Relaxed structures from a DFT study of these cases:
- tetrakis(dimethylamido)molybdenum adsorbed on a full inhibitor layer of acetylacetone (enol) (bound by Hacac + NH2* → C5H7O2* + NH3; 3.4 per nm²) on amorphous Si3N4 with 4.3 NH2 and 4.3 NH per nm²
- the reaction [C5H7O2]* + Mo(NMe2)4 → NMe2* + [C5H7O2]Mo(NMe2)3 (Mo(NMe2)4 = tetrakis(dimethylamido)molybdenum) at a full inhibitor layer of acetylacetone (enol) (bound by Hacac + NH2* → C5H7O2* + NH3; 3.4 per nm²) on amorphous Si3N4 with 4.3 NH2 and 4.3 NH per nm²
- the reaction N-H* + Mo(NMe2)4 → N-Mo(NMe2)3* + HNMe2 (Mo(NMe2)4 = tetrakis(dimethylamido)molybdenum) at a full inhibitor layer of acetylacetone (enol) (bound by Hacac + NH2* → C5H7O2* + NH3; 3.4 per nm²) on amorphous Si3N4 with 4.3 NH2 and 4.3 NH per nm²
- tetrakis(dimethylamido)molybdenum adsorbed on a full inhibitor layer of acetylacetone (enol) (bound by Hacac + NH2* → C5H7O2* + NH3; 3.4 per nm²), less one molecule per cell, on amorphous Si3N4 with 4.3 NH2 and 4.3 NH per nm²
- the reaction N-H* + Mo(NMe2)4 → N-Mo(NMe2)3* + HNMe2 (Mo(NMe2)4 = tetrakis(dimethylamido)molybdenum) at a full inhibitor layer of acetylacetone (enol) (bound by Hacac + NH2* → C5H7O2* + NH3; 3.4 per nm²), less one molecule per cell, on amorphous Si3N4 with 4.3 NH2 and 4.3 NH per nm²
- the reaction [C5H7O2]* + Mo(NMe2)4 → NMe2* + [C5H7O2]Mo(NMe2)3 (Mo(NMe2)4 = tetrakis(dimethylamido)molybdenum) at a full inhibitor layer of acetylacetone (enol) (bound by Hacac + NH2* → C5H7O2* + NH3; 3.4 per nm²), less one molecule per cell, on amorphous Si3N4 with 4.3 NH2 and 4.3 NH per nm²

They can include metastable forms and reference structures, such as a clean host or a free molecule. Learned potentials proposed many of the starting structures, and made any amorphous part.

A slab (C28H72MoN46O8Si31), relaxed in r2SCAN+rVV10 with the first 39 atoms held:
186
Lattice="10.7284 0 0 0.5929 10.8538 0 0 0 30" pbc="T T F"
H 2.188 4.547 6
H 5.754 2.33 6.18
H 10.494 4.261 6.169
H 3.997 7.335 6.398
H 6.981 8.052 6.418
H 3.483 2.948 6.589
H 6.258 10.457 6.727
H 5.228 4.859 6.786
Si 1.007 4.577 6.898
H 1.956 8.568 7.009
H 10.335 1.802 7.178
N 3.734 6.919 7.282
Si 5.192 1.868 7.478
N 3.711 2.662 7.536
N 8.811 6.255 7.483
H 2.967 10.382 7.474
N 5.474 0.144 7.553
H 8.732 0.884 7.606
H 11.187 8.916 7.608
N 0.959 6.191 7.706
Si 7.428 7.49 7.714
N 8.138 0.096 7.828
Si 4.791 5.75 7.882
Si 2.231 7.385 7.867
N 10.335 8.554 8.019
N 1.193 3.546 8.275
Si 10.277 6.88 8.401
N 3.258 10.443 8.433
Si 10.619 2.415 8.501
N 6.178 6.616 8.522
Si 6.697 0.455 8.707
N 6.376 2.136 8.839
Si 2.889 3.427 8.774
Si 9.291 9.658 8.783
Si 8.696 4.95 8.914
N 7.897 8.588 8.904
N 9.094 3.269 8.985
N 3.942 4.813 9.137
N 2.371 7.853 9.543
N 0.546 1.134 9.548
Si 2.266 0.798 9.615
Si 3.489 9.265 9.637
Si 7.495 3.024 9.837
N 9.793 5.968 9.784
N 7.276 4.738 9.898
N 3.066 2.276 10.009
N 4.987 8.639 10.021
Si 6.646 8.921 10.042
Si 6.426 6.199 10.215
N 7.115 10.532 10.347
N 9.661 10.517 10.31
Si 3.932 5.096 10.824
N 3.433 10.571 10.807
Si 10.543 0.259 10.889
Si 1.969 7.073 11.108
N 7.047 7.586 11.089
N 5.015 6.289 11.245
N 2.315 5.34 11.322
N 7.772 2.427 11.444
Si 10.03 5.752 11.444
Si 8.444 10.349 11.511
Si 3.662 2.449 11.627
N 4.653 3.79 11.602
Si 4.709 7.954 11.635
N 0.983 9.684 11.626
N 11.11 7.054 11.735
N 10.517 4.105 11.762
N 3.042 7.988 12.144
N 4.754 1.269 12.204
N 10.503 1.361 12.243
Si 9.432 2.762 12.271
Si 1.413 4.222 12.33
Si 4.395 10.7 12.264
Si 10.658 8.569 12.423
N 8.977 8.863 12.355
Si 6.453 1.72 12.528
H 5.102 4.061 12.466
N 8.734 6.032 12.528
Si 7.942 7.518 12.509
N 2.222 2.705 12.609
N 5.292 9.278 12.609
N 7.422 0.388 12.916
Si 2.159 9.352 12.865
Si 1.269 1.366 13.222
H 8.528 5.28 13.183
N 2.954 10.831 13.315
H 5.321 9.079 13.612
O 6.247 2.862 13.724
H 7.757 10.655 13.701
N 9.038 3.261 13.844
H 3.64 6.011 13.773
O 1.159 4.863 13.877
O 7.022 7.601 13.909
N 0.881 8.769 13.878
H 3.744 4.275 14.148
H 9.76 3.737 14.381
H 6.186 5.249 14.439
H 8.589 2.592 14.452
C 3.438 5.251 14.533
H 1.016 8.05 14.577
O 0.671 1.601 14.744
C 1.991 5.203 14.853
O 5.601 0.277 15.047
C 6.283 3.191 15.01
H 9.353 6.821 15.001
H 9.351 8.584 14.963
H 10.204 10.792 14.991
O 4.459 8.101 15.084
C 6.584 4.63 15.243
C 7.428 7.718 15.178
H 7.67 4.767 15.268
H 3.266 1.337 15.412
H 4.019 5.484 15.418
C 8.89 7.712 15.431
H 8.597 1.205 15.674
H 2.739 2.969 15.823
C 9.072 0.242 15.887
C 1.226 1.47 15.973
O 9.993 4.847 16.014
C 5.783 0.945 16.066
C 2.638 1.916 16.095
C 6.095 2.355 16.066
C 1.544 5.492 16.108
C 5.096 7.882 16.114
H 8.869 10.387 16.114
H 6.189 4.967 16.199
C 6.536 7.81 16.198
H 9.099 7.744 16.499
C 10.929 5.365 16.622
H 2.299 5.82 16.809
C 0.522 0.976 17.031
H 6.181 2.828 17.037
C 9.952 0.388 17.083
H 3.004 1.782 17.112
H 6.963 7.795 17.193
H 3.305 7.856 17.285
C 5.696 0.313 17.434
C 4.364 7.651 17.417
H 5.78 10.209 17.37
H 4.502 6.612 17.736
H 6.711 0.154 17.819
H 1.034 1.012 17.986
H 9.712 3.212 17.967
C 10.722 5.923 18.01
H 10.998 6.981 18.03
H 5.188 0.967 18.145
O 9.466 0.001 18.197
H 8.323 2.133 18.184
H 4.768 8.274 18.219
H 9.687 5.8 18.32
H 0.995 9.178 18.257
H 2.639 9.802 18.449
C 8.997 2.815 18.699
H 0.649 5.42 18.726
H 7.756 8.901 18.763
H 9.469 8.507 18.965
C 1.781 9.367 18.985
H 8.399 3.669 19.058
H 2.117 8.405 19.402
C 8.549 8.721 19.506
N 9.634 2.157 19.823
H 0.56 3.454 19.843
N 1.313 10.229 20.047
H 8.266 7.824 20.079
Mo 9.684 0.218 20.243
H 2.622 0.229 20.396
N 8.725 9.852 20.379
H 6.676 10.386 20.443
C 10.495 3.095 20.517
H 9.947 3.985 20.868
C 2.419 10.55 20.938
C 7.519 10.156 21.116
H 0.248 2.629 21.377
H 2.869 9.635 21.351
H 7.21 9.303 21.739
H 7.076 0.163 21.767
H 1.495 0.323 21.764
N 9.694 0.512 22.187
H 8.75 2.386 22.247
H 11.086 9.462 22.555
C 9.126 1.625 22.927
C 10.617 10.283 23.096
H 8.294 1.286 23.56
H 9.865 2.083 23.6
H 9.712 9.896 23.588
H 11.3 10.618 23.891

A slab (C28H72MoN46O8Si31), relaxed in r2SCAN+rVV10 with the first 39 atoms held:
186
Lattice="10.7284 0 0 0.5929 10.8538 0 0 0 30" pbc="T T F"
H 2.188 4.547 6
H 5.754 2.33 6.18
H 10.494 4.261 6.169
H 3.997 7.335 6.398
H 6.981 8.052 6.418
H 3.483 2.948 6.589
H 6.258 10.457 6.727
H 5.228 4.859 6.786
Si 1.007 4.577 6.898
H 1.956 8.568 7.009
H 10.335 1.802 7.178
N 3.734 6.919 7.282
Si 5.192 1.868 7.478
N 3.711 2.662 7.536
N 8.811 6.255 7.483
H 2.967 10.382 7.474
N 5.474 0.144 7.553
H 8.732 0.884 7.606
H 11.187 8.916 7.608
N 0.959 6.191 7.706
Si 7.428 7.49 7.714
N 8.138 0.096 7.828
Si 4.791 5.75 7.882
Si 2.231 7.385 7.867
N 10.335 8.554 8.019
N 1.193 3.546 8.275
Si 10.277 6.88 8.401
N 3.258 10.443 8.433
Si 10.619 2.415 8.501
N 6.178 6.616 8.522
Si 6.697 0.455 8.707
N 6.376 2.136 8.839
Si 2.889 3.427 8.774
Si 9.291 9.658 8.783
Si 8.696 4.95 8.914
N 7.897 8.588 8.904
N 9.094 3.269 8.985
N 3.942 4.813 9.137
N 2.371 7.853 9.543
N 0.548 1.133 9.545
Si 2.268 0.799 9.616
Si 3.489 9.265 9.638
Si 7.494 3.025 9.838
N 9.794 5.968 9.784
N 7.275 4.739 9.897
N 3.064 2.278 10.012
N 4.987 8.64 10.02
Si 6.646 8.921 10.042
Si 6.425 6.199 10.215
N 7.117 10.532 10.347
N 9.663 10.518 10.305
Si 3.931 5.096 10.825
N 3.436 10.571 10.808
Si 10.544 0.26 10.884
Si 1.969 7.074 11.107
N 7.045 7.586 11.091
N 5.014 6.29 11.244
N 2.315 5.341 11.325
N 7.769 2.432 11.447
Si 10.03 5.752 11.443
Si 8.449 10.348 11.505
Si 3.661 2.451 11.63
N 4.652 3.793 11.608
Si 4.71 7.954 11.634
N 0.984 9.685 11.619
N 11.111 7.055 11.736
N 10.517 4.106 11.764
N 3.041 7.99 12.143
N 4.755 1.27 12.198
N 10.501 1.363 12.235
Si 9.429 2.763 12.271
Si 1.412 4.225 12.334
N 8.979 8.861 12.347
Si 4.398 10.702 12.268
Si 10.66 8.572 12.418
Si 6.455 1.712 12.533
H 5.106 4.064 12.469
N 8.732 6.028 12.524
Si 7.945 7.516 12.508
N 2.221 2.709 12.616
N 5.291 9.275 12.61
N 7.441 0.388 12.91
Si 2.159 9.359 12.859
Si 1.26 1.369 13.217
H 8.527 5.279 13.183
N 2.951 10.839 13.315
H 5.344 9.09 13.616
O 6.269 2.855 13.737
H 7.779 10.653 13.693
N 9.039 3.26 13.848
H 3.607 6.115 13.753
O 1.148 4.873 13.881
O 7.044 7.598 13.922
N 0.882 8.778 13.873
H 3.729 4.38 14.124
H 9.769 3.727 14.383
H 8.597 2.583 14.453
C 3.415 5.353 14.512
H 6.191 5.205 14.56
H 1.014 8.065 14.578
O 0.63 1.592 14.729
C 1.969 5.287 14.838
O 5.519 0.251 14.859
H 9.419 6.84 14.934
H 9.39 8.604 14.943
C 6.234 3.125 15.037
H 10.183 10.744 15.094
C 7.486 7.709 15.18
O 4.528 8.128 15.163
C 6.569 4.544 15.342
H 3.219 1.569 15.368
H 7.657 4.66 15.372
H 3.998 5.59 15.396
C 8.954 7.712 15.397
H 8.585 1.181 15.742
H 2.582 3.161 15.755
C 5.521 0.875 15.923
C 9.071 0.231 15.99
C 1.185 1.568 15.962
C 5.926 2.255 16.04
C 2.562 2.112 16.053
O 10.009 4.822 16.058
C 1.517 5.614 16.082
C 6.624 7.794 16.225
C 5.182 7.865 16.171
H 6.171 4.85 16.308
H 8.876 10.384 16.274
H 9.186 7.723 16.46
C 10.922 5.417 16.629
H 2.264 6 16.762
H 5.925 2.684 17.034
H 4.672 10.582 16.982
C 0.517 1.095 17.051
H 2.953 2.033 17.065
C 5.055 0.181 17.177
C 9.983 0.436 17.154
H 7.075 7.764 17.21
H 3.416 7.772 17.372
H 6.342 10.221 17.397
C 4.48 7.582 17.478
H 4.646 6.538 17.768
H 4.991 0.84 18.042
H 1.048 1.185 17.993
C 10.709 5.988 18.015
H 10.896 7.066 18.013
H 9.617 3.227 18.067
H 2.729 9.851 18.203
O 9.566 0.029 18.287
H 8.31 2.063 18.35
H 4.886 8.2 18.284
H 1.091 9.176 18.292
H 9.694 5.786 18.352
H 0.691 5.552 18.722
C 8.968 2.783 18.834
H 7.891 9.35 18.831
C 1.967 9.437 18.884
H 7.161 0.217 19.205
H 8.345 3.595 19.239
H 2.388 8.512 19.311
C 7.818 10.082 19.655
H 2.935 0.397 19.924
N 9.704 2.164 19.923
H 0.578 3.547 19.932
N 1.621 10.358 19.942
H 6.879 9.885 20.196
Mo 9.967 0.259 20.324
H 9.132 7.893 20.519
N 8.943 10.005 20.543
C 10.52 3.162 20.599
C 2.826 10.781 20.632
H 9.91 4.024 20.908
H 3.362 9.933 21.088
C 9.025 8.733 21.226
H 2.007 0.65 21.415
H 0.271 2.741 21.482
H 8.119 8.545 21.821
H 9.881 8.712 21.901
N 10.237 0.446 22.269
H 8.804 1.966 22.439
H 1.474 9.731 22.539
C 9.347 1.265 23.072
C 0.89 10.436 23.127
H 8.609 0.639 23.596
H 0.983 0.16 23.765
H 9.897 1.83 23.838
H 10.97 9.861 23.805

A slab (C28H72MoN46O8Si31), relaxed in r2SCAN+rVV10 with the first 39 atoms held:
186
Lattice="10.7284 0 0 0.5929 10.8538 0 0 0 30" pbc="T T F"
H 2.188 4.547 6
H 5.754 2.33 6.18
H 10.494 4.261 6.169
H 3.997 7.335 6.398
H 6.981 8.052 6.418
H 3.483 2.948 6.589
H 6.258 10.457 6.727
H 5.228 4.859 6.786
Si 1.007 4.577 6.898
H 1.956 8.568 7.009
H 10.335 1.802 7.178
N 3.734 6.919 7.282
Si 5.192 1.868 7.478
N 3.711 2.662 7.536
N 8.811 6.255 7.483
H 2.967 10.382 7.474
N 5.474 0.144 7.553
H 8.732 0.884 7.606
H 11.187 8.916 7.608
N 0.959 6.191 7.706
Si 7.428 7.49 7.714
N 8.138 0.096 7.828
Si 4.791 5.75 7.882
Si 2.231 7.385 7.867
N 10.335 8.554 8.019
N 1.193 3.546 8.275
Si 10.277 6.88 8.401
N 3.258 10.443 8.433
Si 10.619 2.415 8.501
N 6.178 6.616 8.522
Si 6.697 0.455 8.707
N 6.376 2.136 8.839
Si 2.889 3.427 8.774
Si 9.291 9.658 8.783
Si 8.696 4.95 8.914
N 7.897 8.588 8.904
N 9.094 3.269 8.985
N 3.942 4.813 9.137
N 2.371 7.853 9.543
Si 2.265 0.799 9.611
N 0.544 1.133 9.551
Si 3.489 9.264 9.635
Si 7.497 3.025 9.838
N 9.793 5.967 9.788
N 7.276 4.738 9.898
N 3.071 2.273 10.003
N 4.988 8.638 10.014
Si 6.647 8.92 10.043
Si 6.427 6.2 10.215
N 7.116 10.532 10.349
N 9.66 10.511 10.317
Si 3.929 5.102 10.824
N 3.433 10.572 10.799
Si 10.545 0.251 10.893
Si 1.963 7.079 11.11
N 7.054 7.584 11.088
N 5.015 6.294 11.244
N 2.312 5.345 11.323
N 7.778 2.435 11.45
Si 10.021 5.756 11.453
Si 8.441 10.345 11.517
Si 3.668 2.455 11.617
N 4.657 3.797 11.597
Si 4.706 7.957 11.63
N 0.981 9.677 11.633
N 11.104 7.056 11.742
N 10.508 4.111 11.785
N 3.041 7.992 12.141
N 4.757 1.274 12.201
N 10.509 1.357 12.249
Si 4.397 10.705 12.249
Si 9.436 2.758 12.287
Si 1.415 4.231 12.339
Si 10.653 8.568 12.439
N 8.967 8.864 12.379
Si 6.458 1.727 12.527
H 5.091 4.065 12.469
N 8.725 6.037 12.543
Si 7.924 7.52 12.525
N 2.227 2.713 12.589
N 5.301 9.288 12.588
N 7.423 0.394 12.92
Si 2.161 9.349 12.875
Si 1.285 1.373 13.199
H 8.526 5.293 13.206
N 2.96 10.835 13.3
H 5.315 9.087 13.59
O 6.225 2.856 13.731
H 7.748 10.662 13.703
H 3.648 6.006 13.754
N 9.054 3.187 13.884
O 1.171 4.858 13.89
O 6.959 7.592 13.899
N 0.88 8.775 13.885
H 3.76 4.283 14.189
H 9.753 3.695 14.424
H 6.223 5.238 14.398
H 8.649 2.476 14.479
C 3.449 5.272 14.538
H 0.995 8.106 14.635
O 0.801 1.625 14.768
H 10.089 10.738 14.85
C 2.002 5.222 14.861
C 6.358 3.195 15.007
O 4.33 8.18 14.972
H 9.255 8.485 15.029
O 5.692 0.272 15.12
H 3.48 1.789 15.137
H 9.187 6.73 15.132
C 6.619 4.644 15.221
C 7.293 7.707 15.191
H 7.7 4.802 15.275
H 4.03 5.538 15.415
C 8.74 7.651 15.512
C 1.545 1.233 15.833
C 9.416 0.053 15.927
C 2.834 1.948 16.006
C 4.927 8.054 16.042
C 5.978 0.948 16.109
H 9.343 1.129 16.079
C 6.28 2.357 16.075
H 2.644 3.021 16.095
O 10.03 4.784 16.068
C 1.555 5.523 16.112
H 6.192 4.988 16.161
C 6.355 7.856 16.168
H 9.118 10.405 16.305
C 10.947 5.369 16.645
H 8.924 7.723 16.581
C 11.222 10.339 16.614
C 1.132 0.257 16.667
H 2.304 5.9 16.798
H 3.355 1.604 16.897
H 6.426 2.838 17.035
H 3.098 8.294 17.146
H 6.748 7.849 17.177
O 11.168 9.249 17.185
C 4.153 8.109 17.341
H 6.419 10.122 17.421
H 2.417 10.802 17.442
C 5.978 0.34 17.492
H 8.529 2.385 17.835
H 4.275 7.172 17.895
H 6.913 0.553 18.02
C 10.732 5.972 18.013
H 10.967 7.04 17.986
H 4.549 8.898 17.988
H 5.178 0.785 18.093
H 9.701 5.823 18.329
H 10.079 1.697 18.368
C 9.292 2.406 18.627
H 9.724 3.415 18.613
H 7.962 8.978 18.615
H 0.679 5.511 18.741
H 9.702 9.008 18.934
C 8.725 8.887 19.402
H 1.931 0.857 19.567
H 6.848 2.98 19.566
H 1.916 9.263 19.683
H 8.653 7.863 19.803
N 8.746 2.098 19.939
H 6.416 9.953 20.242
C 7.677 3.015 20.291
H 8.041 4.054 20.313
H 0.88 2.012 20.405
N 0.251 0.011 20.532
C 1.307 1.009 20.461
N 8.531 9.863 20.456
C 1.391 9.522 20.613
H 0.586 8.798 20.75
Mo 9.138 0.467 20.921
C 7.188 9.785 21.009
H 1.974 0.961 21.335
H 7.279 2.773 21.278
H 7 8.793 21.444
H 2.103 9.416 21.446
H 7.058 10.529 21.797
H 9.429 2.792 22.74
N 8.948 0.757 22.83
H 9.171 9.593 23.273
C 9.327 1.998 23.482
C 9.427 10.521 23.787
H 10.278 1.907 24.026
H 8.564 2.306 24.211
H 10.362 10.364 24.344
H 8.64 10.731 24.526

A slab (C23H67MoN47O6Si31), relaxed in r2SCAN+rVV10 with the first 39 atoms held:
175
Lattice="10.7284 0 0 0.5929 10.8538 0 0 0 30" pbc="T T F"
H 2.188 4.547 6
H 5.754 2.33 6.18
H 10.494 4.261 6.169
H 3.997 7.335 6.398
H 6.981 8.052 6.418
H 3.483 2.948 6.589
H 6.258 10.457 6.727
H 5.228 4.859 6.786
Si 1.007 4.577 6.898
H 1.956 8.568 7.009
H 10.335 1.802 7.178
N 3.734 6.919 7.282
Si 5.192 1.868 7.478
N 3.711 2.662 7.536
N 8.811 6.255 7.483
H 2.967 10.382 7.474
N 5.474 0.144 7.553
H 8.732 0.884 7.606
H 11.187 8.916 7.608
N 0.959 6.191 7.706
Si 7.428 7.49 7.714
N 8.138 0.096 7.828
Si 4.791 5.75 7.882
Si 2.231 7.385 7.867
N 10.335 8.554 8.019
N 1.193 3.546 8.275
Si 10.277 6.88 8.401
N 3.258 10.443 8.433
Si 10.619 2.415 8.501
N 6.178 6.616 8.522
Si 6.697 0.455 8.707
N 6.376 2.136 8.839
Si 2.889 3.427 8.774
Si 9.291 9.658 8.783
Si 8.696 4.95 8.914
N 7.897 8.588 8.904
N 9.094 3.269 8.985
N 3.942 4.813 9.137
N 2.371 7.853 9.543
N 0.547 1.136 9.545
Si 2.266 0.796 9.614
Si 3.491 9.261 9.631
Si 7.498 3.026 9.843
N 9.784 5.974 9.792
N 7.274 4.739 9.892
N 3.067 2.27 10.009
N 4.985 8.626 10.007
Si 6.643 8.922 10.038
Si 6.426 6.197 10.217
N 7.105 10.533 10.337
N 9.649 10.535 10.301
Si 3.936 5.09 10.828
N 3.432 10.561 10.803
Si 10.532 0.269 10.879
Si 1.969 7.076 11.105
N 7.042 7.588 11.098
N 2.316 5.346 11.315
N 5.017 6.286 11.251
N 7.792 2.459 11.459
Si 10.02 5.765 11.451
Si 8.434 10.356 11.501
Si 3.663 2.449 11.63
N 4.646 3.789 11.605
Si 4.718 7.951 11.627
N 0.975 9.687 11.597
N 0.385 7.057 11.743
N 10.507 4.126 11.807
N 3.045 7.997 12.14
N 4.742 1.267 12.237
N 10.497 1.367 12.237
Si 9.428 2.769 12.295
Si 1.424 4.239 12.334
N 8.977 8.872 12.326
Si 4.384 10.707 12.257
Si 10.65 8.58 12.411
H 5.134 3.984 12.477
N 8.703 6.027 12.536
Si 7.949 7.532 12.516
Si 6.464 1.757 12.553
N 2.217 2.717 12.603
N 5.268 9.282 12.595
Si 2.145 9.368 12.836
N 7.399 0.378 12.894
Si 1.266 1.378 13.198
N 2.941 10.84 13.305
H 8.884 5.597 13.438
H 5.763 9.286 13.483
H 7.789 10.654 13.704
N 6.211 2.863 13.839
H 3.652 6.164 13.756
N 9.064 3.124 13.942
O 1.213 4.917 13.865
O 7.131 7.787 13.944
N 0.873 8.793 13.859
H 7.085 3.233 14.21
H 3.809 4.509 14.348
H 6.277 5.327 14.252
H 9.685 3.802 14.376
H 9.038 2.302 14.533
H 5.608 2.511 14.572
C 3.427 5.502 14.599
H 0.993 8.077 14.563
O 0.683 1.622 14.719
C 1.956 5.472 14.804
H 10.314 10.78 14.985
C 6.681 7.245 15.068
O 6.373 10.201 15.128
H 7.731 5.421 15.247
C 6.698 5.767 15.158
H 3.335 1.512 15.393
O 9.819 5.7 15.378
H 3.935 5.882 15.482
H 2.668 3.114 15.72
H 8.383 0.769 15.799
C 9.178 0.018 15.92
C 1.269 1.52 15.935
C 1.374 6.026 15.909
C 2.649 2.07 16.043
H 6.143 5.415 16.025
C 10.68 6.152 16.136
C 6.243 8.036 16.092
C 6.194 9.48 16.116
H 9.255 9.93 16.128
H 2.039 6.458 16.647
C 0.599 1.001 16.997
H 5.933 7.517 16.99
C 10.044 0.378 17.086
H 3.011 2.015 17.069
H 10.427 8.013 17.152
H 4.519 0.022 17.31
H 9.634 3.317 17.284
C 10.266 6.947 17.351
C 5.909 10.141 17.444
H 9.208 6.791 17.557
H 6.808 10.686 17.748
H 8.334 2.212 17.804
H 1.11 1.09 17.949
C 8.999 3.01 18.131
O 9.553 0.128 18.239
H 10.865 6.689 18.226
H 5.638 9.441 18.233
H 8.377 3.881 18.393
H 2.706 9.887 18.601
H 1.032 9.303 18.653
H 0.633 3.899 18.831
H 8.18 9.199 19.135
N 9.773 2.596 19.287
C 1.866 9.633 19.267
C 10.68 3.663 19.665
H 9.767 8.775 19.783
H 10.145 4.596 19.912
H 2.193 8.792 19.896
C 8.795 9.191 20.047
H 2.826 0.738 20.145
N 1.477 10.751 20.106
Mo 9.876 0.814 20.167
H 6.343 0.285 20.396
H 0.555 3.382 20.528
N 8.948 10.507 20.621
C 2.042 0.391 20.836
H 8.318 8.517 20.772
C 7.123 0.176 21.166
H 1.77 1.219 21.488
H 3.082 10.449 21.45
H 7.291 1.157 21.614
H 9.036 3.411 21.616
H 7.315 10.362 21.943
N 9.975 1.572 21.985
C 9.431 2.834 22.449
H 0.668 10.668 22.773
H 10.191 3.435 22.97
C 10.357 0.747 23.116
H 8.616 2.666 23.169
H 9.48 0.499 23.732
H 0.348 1.263 23.769

A slab (C23H67MoN47O6Si31), relaxed in r2SCAN+rVV10 with the first 39 atoms held:
175
Lattice="10.7284 0 0 0.5929 10.8538 0 0 0 30" pbc="T T F"
H 2.188 4.547 6
H 5.754 2.33 6.18
H 10.494 4.261 6.169
H 3.997 7.335 6.398
H 6.981 8.052 6.418
H 3.483 2.948 6.589
H 6.258 10.457 6.727
H 5.228 4.859 6.786
Si 1.007 4.577 6.898
H 1.956 8.568 7.009
H 10.335 1.802 7.178
N 3.734 6.919 7.282
Si 5.192 1.868 7.478
N 3.711 2.662 7.536
N 8.811 6.255 7.483
H 2.967 10.382 7.474
N 5.474 0.144 7.553
H 8.732 0.884 7.606
H 11.187 8.916 7.608
N 0.959 6.191 7.706
Si 7.428 7.49 7.714
N 8.138 0.096 7.828
Si 4.791 5.75 7.882
Si 2.231 7.385 7.867
N 10.335 8.554 8.019
N 1.193 3.546 8.275
Si 10.277 6.88 8.401
N 3.258 10.443 8.433
Si 10.619 2.415 8.501
N 6.178 6.616 8.522
Si 6.697 0.455 8.707
N 6.376 2.136 8.839
Si 2.889 3.427 8.774
Si 9.291 9.658 8.783
Si 8.696 4.95 8.914
N 7.897 8.588 8.904
N 9.094 3.269 8.985
N 3.942 4.813 9.137
N 2.371 7.853 9.543
N 0.548 1.137 9.546
Si 2.266 0.796 9.614
Si 3.49 9.261 9.631
Si 7.498 3.025 9.844
N 9.782 5.976 9.792
N 7.274 4.739 9.893
N 3.068 2.27 10.008
N 4.985 8.624 10.002
Si 6.642 8.923 10.037
Si 6.426 6.197 10.217
N 7.106 10.534 10.336
N 9.651 10.539 10.299
Si 3.937 5.088 10.829
N 3.432 10.561 10.804
Si 10.532 0.27 10.88
Si 1.97 7.075 11.104
N 7.038 7.59 11.102
N 2.316 5.345 11.315
N 5.017 6.285 11.251
N 7.79 2.456 11.461
Si 10.019 5.765 11.45
Si 8.435 10.357 11.498
Si 3.663 2.449 11.629
N 4.647 3.787 11.606
Si 4.72 7.949 11.624
N 0.978 9.688 11.596
N 0.386 7.056 11.742
N 10.503 4.125 11.801
N 3.047 7.997 12.138
N 4.741 1.266 12.236
N 10.496 1.366 12.24
Si 9.427 2.769 12.296
Si 1.42 4.236 12.329
N 8.983 8.873 12.317
Si 4.383 10.708 12.259
Si 10.653 8.581 12.408
H 5.132 3.983 12.479
N 8.703 6.03 12.536
Si 7.954 7.538 12.516
Si 6.462 1.754 12.555
N 2.217 2.717 12.601
N 5.265 9.281 12.592
Si 2.147 9.367 12.835
N 7.391 0.371 12.893
Si 1.267 1.379 13.201
N 2.941 10.839 13.308
H 8.9 5.618 13.444
H 5.804 9.29 13.451
H 7.79 10.648 13.706
N 6.209 2.854 13.845
H 3.655 6.134 13.772
N 9.061 3.127 13.941
O 1.196 4.915 13.858
N 0.875 8.792 13.858
O 7.164 7.82 13.957
H 7.082 3.223 14.219
H 6.314 5.321 14.165
H 3.779 4.47 14.348
H 9.676 3.813 14.372
H 9.046 2.308 14.537
H 5.604 2.499 14.574
C 3.412 5.467 14.606
H 0.995 8.071 14.557
O 0.688 1.635 14.72
C 1.94 5.46 14.802
H 9.701 0.008 14.92
C 6.594 7.248 15.012
C 6.665 5.772 15.095
H 7.706 5.47 15.236
O 6.312 10.216 15.152
H 3.317 1.551 15.419
O 9.801 5.732 15.356
H 3.919 5.831 15.495
H 8.294 0.755 15.723
C 9.137 0.06 15.845
H 2.636 3.137 15.802
C 1.247 1.531 15.948
H 6.078 5.389 15.927
C 1.358 6.026 15.901
C 5.99 8.008 15.972
C 5.871 9.45 16.015
H 9.27 9.938 16.032
C 2.624 2.08 16.085
C 10.665 6.179 16.116
H 2.025 6.452 16.641
H 5.56 7.46 16.802
H 4.052 10.105 16.89
C 9.953 0.462 17.034
C 0.536 1.031 16.994
H 2.982 1.988 17.109
H 10.449 8.054 17.108
H 9.819 3.446 17.237
C 5.105 10.022 17.183
C 10.255 6.996 17.317
H 4.878 0.171 17.4
H 9.191 6.871 17.509
H 8.368 2.464 17.571
H 1.007 1.127 17.966
C 9.045 3.211 17.986
H 8.469 4.137 18.147
H 5.161 9.398 18.075
O 9.384 0.3 18.164
H 10.835 6.731 18.204
H 7.803 9.665 18.615
H 0.74 9.424 18.735
H 2.426 9.944 18.93
H 0.59 3.971 19.04
N 9.609 2.759 19.244
H 9.179 8.991 19.496
C 1.492 9.71 19.465
C 8.231 9.515 19.619
H 6.003 0.823 19.761
C 10.509 3.772 19.762
H 9.995 4.732 19.936
Mo 9.485 0.969 20.099
H 1.698 8.844 20.112
H 7.549 8.866 20.188
N 1.034 10.827 20.267
N 8.427 10.761 20.323
H 2.397 0.687 20.641
C 6.583 0.551 20.658
H 0.234 3.456 20.702
C 1.491 0.384 21.188
H 6.763 1.463 21.229
H 6.543 10.74 21.263
H 8.597 3.607 21.474
H 1.164 1.22 21.803
N 9.353 1.701 21.923
H 2.372 10.408 21.85
C 8.841 2.994 22.339
H 10.523 10.727 22.773
H 7.931 2.875 22.945
H 9.567 3.534 22.964
C 9.491 0.825 23.071
H 8.511 0.618 23.526
H 10.124 1.276 23.85
